Relaxed structures from a DFT study of an O vacancy near the interface of monoclinic HfO2(001) on amorphous SiO2

They can include metastable forms and reference structures, such as a clean host or a free molecule. Learned potentials proposed many of the starting structures, and made any amorphous part.

A periodic cell (Hf100O355Si78, charge -1, net moment 1 μB), relaxed in HSE06:
533
Lattice="11.5873 11.5557 0 -11.3424 11.5557 0 0 0 26.6217" pbc="T T T"
O 0.523 4.079 0.045
O 7.921 8.988 0.009
O -0.969 1.824 0.092
O 2.881 8.633 0.081
O -3.524 8.854 0.107
O -8.011 11.329 0.098
O 3.386 11.332 0.052
O -0.884 13.436 0.139
O 0.659 15.664 0.094
O 3.008 20.214 0.088
O 1.151 6.729 0.19
O 1.331 18.297 0.246
O -5.191 15.699 0.314
O 6.28 15.701 0.304
O -1.834 5.303 0.516
O 0.59 9.305 0.501
O -8.559 13.862 0.522
O 2.894 13.861 0.53
O 0.669 20.83 0.459
O -3.892 11.82 0.634
O 7.549 11.85 0.603
O -1.705 16.806 0.624
O 5.524 6.981 0.717
Hf -5.783 11.411 0.691
Hf 5.68 11.388 0.656
O -6.027 7.024 0.765
Hf 3.628 6.8 0.933
Hf -1.431 20.461 0.935
Hf -1.468 9.024 0.965
Hf 3.645 18.332 0.965
Hf 0.778 2.232 1.215
Hf -3.707 4.48 1.247
Hf 0.894 13.809 1.226
Hf -3.574 16.053 1.25
Hf 9.245 12.311 1.383
Hf -2.227 12.356 1.423
Hf 4.847 14.744 1.391
Hf -6.607 14.762 1.403
Hf -9.083 10.097 1.544
Hf 2.403 10.107 1.532
Hf 0.132 5.592 1.575
Hf 6.949 7.947 1.595
Hf 0.24 17.142 1.618
Hf -4.65 7.99 1.67
O 3.623 4.926 1.765
O 5.903 9.705 1.831
O -10.159 11.867 1.768
O 1.301 11.874 1.767
O -3.051 14.243 1.843
O 8.441 14.238 1.809
O 3.747 16.453 1.767
O -5.612 9.732 1.89
O -0.843 7.359 1.994
O -0.645 18.923 2.067
O -1.341 10.691 2.405
O 10.115 10.692 2.413
O -5.883 12.998 2.37
O 5.595 13.01 2.36
O 0.907 3.778 2.535
O -3.722 6.17 2.457
O 3.293 8.349 2.542
O -3.583 17.668 2.543
O -8.188 8.361 2.563
O 1.035 15.326 2.571
O -0.645 1.749 2.73
O -2.852 8.67 2.717
O 3.89 10.958 2.728
O 1.651 6.271 2.834
O 8.614 8.665 2.759
O -7.623 10.959 2.777
O -0.524 13.302 2.753
O -5.067 15.565 2.838
O 6.432 15.577 2.824
O 1.831 17.818 2.839
O -1.145 5.118 3.22
O -7.807 14.414 3.232
O 3.674 14.403 3.235
O 1.261 9.741 3.259
O -3.203 12.114 3.299
O 8.253 12.108 3.267
O -0.978 16.682 3.298
O 1.365 21.29 3.267
O 5.908 7.562 3.434
O -5.579 7.582 3.488
Hf -11.146 11.548 3.638
Hf 0.341 11.556 3.647
Hf 2.62 4.628 3.688
Hf -1.969 6.971 3.699
Hf -6.636 9.348 3.737
Hf 4.885 9.321 3.68
Hf 7.274 13.84 3.669
Hf -4.198 13.856 3.695
Hf 2.751 16.165 3.705
Hf -1.842 18.524 3.725
Hf -7.38 12.61 4.022
Hf 4.105 12.592 4.014
Hf -0.607 3.354 4.144
Hf 1.781 7.935 4.114
Hf -2.8 10.299 4.097
Hf 8.681 10.304 4.086
Hf 1.884 19.485 4.129
Hf -5.145 5.69 4.17
Hf -0.477 14.904 4.175
Hf -5.018 17.252 4.17
O 6.668 10.023 4.449
O -9.414 12.346 4.404
O 2.069 12.337 4.402
O -2.609 3.038 4.505
O 4.321 5.394 4.479
O -4.813 10.028 4.46
O -2.483 14.595 4.523
O 4.451 16.943 4.487
O -0.237 7.568 4.556
O -0.106 19.103 4.603
O -0.919 10.553 5.045
O -5.487 12.869 5.039
O 5.99 12.87 5.027
O 1.303 3.64 5.096
O -3.247 5.934 5.112
O 3.656 8.247 5.133
O 10.552 10.553 5.056
O 1.438 15.187 5.119
O -7.824 8.248 5.155
O -3.117 17.485 5.154
O -0.318 1.47 5.331
O -7.09 10.719 5.345
O 4.388 10.711 5.314
O -0.177 13.013 5.343
O 2.068 6.079 5.413
O -2.509 8.384 5.372
O -4.733 15.328 5.395
O 6.729 15.336 5.385
O 2.195 17.626 5.429
O -2.378 19.938 5.39
O -0.966 4.387 5.949
O 1.372 8.971 5.907
O -3.182 11.294 5.929
O 8.283 11.309 5.918
O -7.75 13.601 5.9
O 3.727 13.591 5.898
O 1.491 20.53 5.924
O -5.503 6.597 6.049
O 5.96 6.611 6.041
O -0.836 15.917 5.991
Hf 1.592 1.737 6.27
Hf -2.98 4.056 6.335
Hf -0.604 8.621 6.329
Hf -5.183 10.964 6.287
Hf 6.286 10.959 6.271
Hf 1.729 13.29 6.279
Hf 3.936 6.361 6.36
Hf -2.857 15.613 6.354
Hf 4.056 17.913 6.374
Hf -0.483 20.172 6.351
Hf -8.357 9.655 6.739
Hf 3.121 9.654 6.715
Hf -1.435 11.972 6.709
Hf 10.028 11.974 6.704
Hf -6.026 14.305 6.712
Hf 5.444 14.306 6.707
Hf 0.776 5.065 6.776
Hf -3.761 7.35 6.784
Hf 0.902 16.618 6.797
Hf -3.634 18.901 6.793
O -9.327 11.446 7.041
O 2.144 11.44 7.034
O 4.371 4.536 7.139
O -4.746 9.126 7.105
O 6.726 9.128 7.102
O -2.37 13.785 7.14
O 9.097 13.794 7.132
O 4.49 16.087 7.142
O -0.149 6.856 7.229
O -0.019 18.409 7.256
O -0.583 10.276 7.641
O 1.652 3.356 7.707
O -5.132 12.606 7.66
O 6.334 12.605 7.65
O 1.78 14.905 7.721
O -0.463 21.838 7.651
O -2.892 5.657 7.764
O -7.462 7.961 7.766
O 4.006 7.963 7.753
O -2.765 17.209 7.791
O 0.106 1.291 7.945
O -6.676 10.521 7.93
O 4.788 10.521 7.915
O 2.452 5.918 8.035
O -2.107 8.192 8.033
O 0.234 12.84 7.951
O -4.316 15.179 7.999
O 7.148 15.181 7.989
O 2.58 17.47 8.049
O -1.981 19.745 8.046
O 2.015 9.297 8.492
O -2.512 11.633 8.522
O 8.949 11.637 8.516
O -7.062 13.987 8.537
O 4.409 13.986 8.535
O 2.134 20.857 8.51
O -0.309 4.706 8.612
O -0.176 16.261 8.638
O -4.797 7.034 8.679
O 6.663 7.032 8.68
Hf -5.794 8.806 8.934
Hf 5.672 8.807 8.925
Hf -10.374 11.114 8.869
Hf 1.096 11.104 8.864
Hf -3.427 13.424 8.901
Hf 8.035 13.427 8.892
Hf 3.325 4.208 8.963
Hf 3.45 15.759 8.972
Hf -1.231 6.51 9.058
Hf -1.105 18.064 9.076
Hf 4.83 12.15 9.272
Hf -6.636 12.153 9.281
Hf 0.161 2.893 9.365
Hf -4.361 5.204 9.425
Hf 2.492 7.555 9.437
Hf -2.085 9.829 9.354
Hf 9.382 9.835 9.354
Hf 0.287 14.442 9.374
Hf -4.238 16.761 9.438
Hf 2.615 19.11 9.452
O -4.071 9.532 9.734
O 7.396 9.531 9.729
O -8.632 11.812 9.666
O 2.834 11.81 9.66
O -1.825 2.436 9.867
O 0.529 7.105 9.915
O -1.702 13.99 9.876
O -6.245 16.447 9.861
O 5.223 16.45 9.861
O 0.656 18.657 9.933
O -0.207 10.129 10.198
O 6.712 12.396 10.247
O -0.084 21.689 10.203
O 2.021 3.179 10.302
O -4.754 12.397 10.256
O 2.146 14.732 10.31
O -2.501 5.372 10.388
O -7.039 7.736 10.39
O 4.424 7.737 10.381
O -2.379 16.932 10.414
O 0.469 0.992 10.545
O -6.324 10.227 10.513
O 5.141 10.227 10.502
O 0.594 12.541 10.547
O -4.002 14.845 10.535
O 7.461 14.845 10.525
O 2.833 5.598 10.63
O 2.959 17.151 10.64
O -1.771 7.907 10.734
O -1.643 19.463 10.742
O 2.11 8.834 11.097
O -2.493 10.947 11.139
O 8.972 10.95 11.136
O -7.022 13.177 11.067
O 4.444 13.173 11.061
O 2.235 20.388 11.111
O -0.211 3.872 11.248
O -0.085 15.416 11.264
O -4.745 6.121 11.521
Hf -9.018 12.766 11.52
Hf 2.449 12.763 11.518
O -4.629 17.677 11.519
Hf -2.247 3.627 11.576
Hf 4.709 5.925 11.617
Hf -4.401 10.456 11.602
Hf 7.065 10.452 11.596
Hf -2.121 15.179 11.59
Hf 4.837 17.479 11.622
Hf 0.116 8.248 11.702
Hf 0.24 19.802 11.715
Hf -0.706 11.53 11.828
Hf 10.758 11.53 11.827
Hf -5.212 13.755 11.793
Hf 6.254 13.752 11.783
Hf -7.612 9.466 11.895
Hf 3.851 9.463 11.884
Hf 1.555 4.59 12.022
Hf 1.679 16.144 12.032
O -8.442 11.141 12.345
O 3.022 11.136 12.34
Hf -3.052 7.032 12.39
O -3.938 8.76 12.385
O 7.531 8.756 12.377
Hf -2.928 18.582 12.386
O -6.331 15.413 12.49
O 5.135 15.41 12.483
O 1.461 6.871 12.565
O 1.587 18.424 12.575
O -0.443 9.834 12.706
O -0.324 21.392 12.711
O 2.542 2.891 12.844
O -1.707 13.196 12.804
O 9.759 13.202 12.794
O 2.667 14.442 12.846
O -4.141 12.225 12.88
O 7.326 12.225 12.873
O -7.458 7.709 12.999
O 4 7.712 12.993
O -3.727 14.623 13.043
O 7.738 14.625 13.032
O -2.115 4.942 13.082
O -6.012 10.507 13.089
O 5.456 10.505 13.078
O -1.989 16.491 13.098
O -0.979 7.068 13.181
O -10.654 12.206 13.154
O 0.813 12.205 13.154
O -0.856 18.62 13.188
O 3.287 5.391 13.264
O 3.415 16.944 13.271
Si -7.346 14.666 13.541
Si 4.124 14.662 13.535
O 0.475 4.776 13.647
Si 2.714 6.881 13.581
O -6.566 13.158 13.603
O 4.906 13.155 13.594
Si -3.097 13.255 13.647
Si 8.369 13.259 13.636
Si 2.843 18.434 13.587
O 0.601 16.332 13.66
Si -0.877 5.576 13.933
Si -0.753 17.13 13.946
Si -6.316 11.61 14.234
Si 5.156 11.607 14.224
O 1.598 9.816 14.27
O 1.724 21.373 14.268
O -3.387 6.926 14.376
O -3.276 18.479 14.369
Si -10.647 11.274 14.463
Si 0.822 11.275 14.464
O 4.026 15.074 15.049
O 2.297 7.399 15.06
O -0.682 11.014 15.061
O 10.779 11.008 15.059
O -7.548 11.063 15.082
O 3.92 11.062 15.066
O -7.448 15.082 15.054
O 2.428 18.957 15.064
O -3.152 13.234 15.271
O 8.315 13.237 15.26
O -5.212 11.805 15.386
O 6.257 11.802 15.378
O -1.053 5.365 15.534
Si 1.616 8.793 15.538
O -0.93 16.924 15.548
Si 1.737 20.348 15.534
O -2.493 9.102 15.568
O 8.964 9.094 15.573
O 1.629 11.95 15.72
O -9.844 11.952 15.719
Si -3.224 7.654 15.784
Si -3.121 19.205 15.779
O 0.076 8.65 15.981
Si -1.109 9.772 16.02
O 0.192 20.194 15.958
Si -0.989 21.318 16.014
Si -4.461 12.942 16.234
Si 7.01 12.938 16.226
Si -8.576 11.122 16.305
Si 2.9 11.12 16.297
O -4.674 7.852 16.446
O 6.767 7.855 16.432
O -5.352 14.294 16.437
O 6.117 14.288 16.44
Si -6.746 15.135 16.493
Si 4.726 15.134 16.487
O -9.011 9.591 16.678
O 2.471 9.589 16.673
O 4.762 5.15 16.805
O 4.895 16.707 16.787
O -2.408 6.885 16.986
O -2.325 18.424 16.985
Si -1.191 5.83 17.072
Si -1.093 17.39 17.084
O -1.238 10.334 17.511
O 10.241 10.318 17.509
O -7.823 14.509 17.508
O 3.64 14.518 17.499
O 0.186 6.525 17.562
O -6.89 7.708 17.645
O -7.956 11.87 17.581
O 3.528 11.874 17.566
O 0.262 18.119 17.582
O 4.583 7.697 17.69
O -4.151 12.336 17.698
O 7.333 12.326 17.684
Si -5.385 8.318 17.799
Si 6.09 8.31 17.807
O -5.159 9.906 17.889
O 6.314 9.898 17.89
Si 4.314 17.708 17.925
Si 4.217 6.138 17.971
O 2.733 17.561 18.106
O -1.442 4.67 18.219
O 2.642 5.983 18.195
O -1.326 16.232 18.238
Si -8.279 13.243 18.381
Si 3.193 13.245 18.366
O 1.492 1.721 18.715
Si -4.445 11.092 18.724
Si 7.036 11.087 18.714
O 1.62 13.261 18.697
Si 1.203 6.358 18.798
Si 1.32 17.926 18.776
Si -1.411 10.599 19.078
Si 10.066 10.586 19.075
O -4.836 7.704 19.207
O 6.674 7.696 19.202
O 5.021 5.652 19.282
O 5.069 17.23 19.267
O -3.007 10.704 19.377
O 8.47 10.693 19.37
O 10.861 11.933 19.449
O -0.61 11.942 19.453
O 1.301 7.719 19.641
O 1.453 19.274 19.635
Si -0.768 4.378 19.697
O 0.637 5.182 19.748
O -7.378 13.287 19.702
O 4.098 13.294 19.683
Si -0.627 15.94 19.706
O 0.784 16.737 19.727
Si 0.377 1.47 19.866
O -0.728 9.399 19.928
O -5.521 11.406 19.884
O 5.963 11.415 19.87
Si 0.509 13.026 19.855
O -0.593 20.942 19.925
O -0.458 2.834 20.011
O -0.314 14.394 20.004
Si -5.357 6.443 20.073
Si 6.17 6.442 20.088
O -4.12 5.459 20.329
O -3.927 17.034 20.374
Si 0.713 8.928 20.507
O -9.648 10.121 20.47
O 1.814 10.126 20.455
Si 0.847 20.47 20.507
Si -6.535 12.354 20.704
Si 4.944 12.359 20.681
O -1.703 4.866 20.924
O -1.53 16.42 20.959
O -10.17 12.55 21.215
O 1.312 12.555 21.202
O -6.041 6.841 21.494
O 5.481 6.847 21.504
O 3.808 11.549 21.538
O -5.529 13.292 21.532
O 5.941 13.3 21.516
Si -3.166 5.025 21.557
Si -9.28 11.231 21.605
Si 2.206 11.238 21.583
O -7.676 11.551 21.567
Si -2.991 16.569 21.607
O -6.077 15.785 22.022
O 5.326 15.78 22.001
O 0.529 8.505 22.062
O 0.658 20.026 22.054
O -3.572 15.132 22.156
O 7.848 15.166 22.16
Si -5.08 14.567 22.396
Si 6.344 14.581 22.386
Si 5.068 5.733 22.605
Si 5.119 17.279 22.587
O -3.196 6.21 22.682
O -3.018 17.715 22.765
O -9.775 10.593 23.033
O 1.744 10.609 23.02
O 3.561 5.839 23.113
O 3.622 17.39 23.113
Si 0.752 9.357 23.419
Si 0.856 20.86 23.425
O -5.489 5.879 23.863
O -5.269 14.033 23.92
O 6.145 14.056 23.909
O -5.322 17.437 23.897
Si -4.085 6.632 23.988
O -0.661 9.89 23.962
O -0.581 21.303 23.998
Si -3.911 18.184 24.062
O -4.336 8.199 24.247
O 7.147 8.214 24.208
O 10.32 12.223 24.308
O -0.224 2.979 24.411
O 1.703 4.681 24.351
O 8.278 10.492 24.416
O -1.232 12.33 24.356
O 1.741 16.301 24.391
O -3.164 10.438 24.503
O -0.273 14.708 24.489
Si 3.214 5.174 24.556
O 1.327 8.412 24.593
O -7.803 12.991 24.594
O 3.616 13.002 24.577
Si 3.27 16.745 24.569
O 1.467 19.92 24.587
O -0.765 5.493 24.751
Si -1.645 10.825 24.817
Si 9.806 10.763 24.806
Si -6.529 13.992 24.911
Si 4.886 14.003 24.9
O -7.203 15.447 24.92
O 4.196 15.452 24.914
O -0.638 17.308 24.988
Si 0.328 4.356 25.06
Si 0.358 16.066 25.144
Si -0.353 1.604 25.203
Si 7.253 9.503 25.208
Si -0.312 13.295 25.225
O -3.325 6.039 25.292
Si -4.176 9.44 25.295
O -3.201 17.656 25.414
O 5.91 10.28 25.615
O 3.433 6.216 25.71
O -5.51 10.219 25.712
O -10.195 12.644 25.681
O 1.208 12.766 25.659
O 3.56 17.78 25.716
Si -1.786 6.216 25.769
O -1.336 7.725 25.997
Si -8.562 12.661 25.991
Si 2.849 12.684 25.972
Si -1.705 18.047 26.06
Si 1.382 8.205 26.19
Si 1.521 19.762 26.192
O -1.484 10.791 26.432
O 9.941 10.76 26.42
O -6.139 13.385 26.38
O 5.292 13.396 26.364
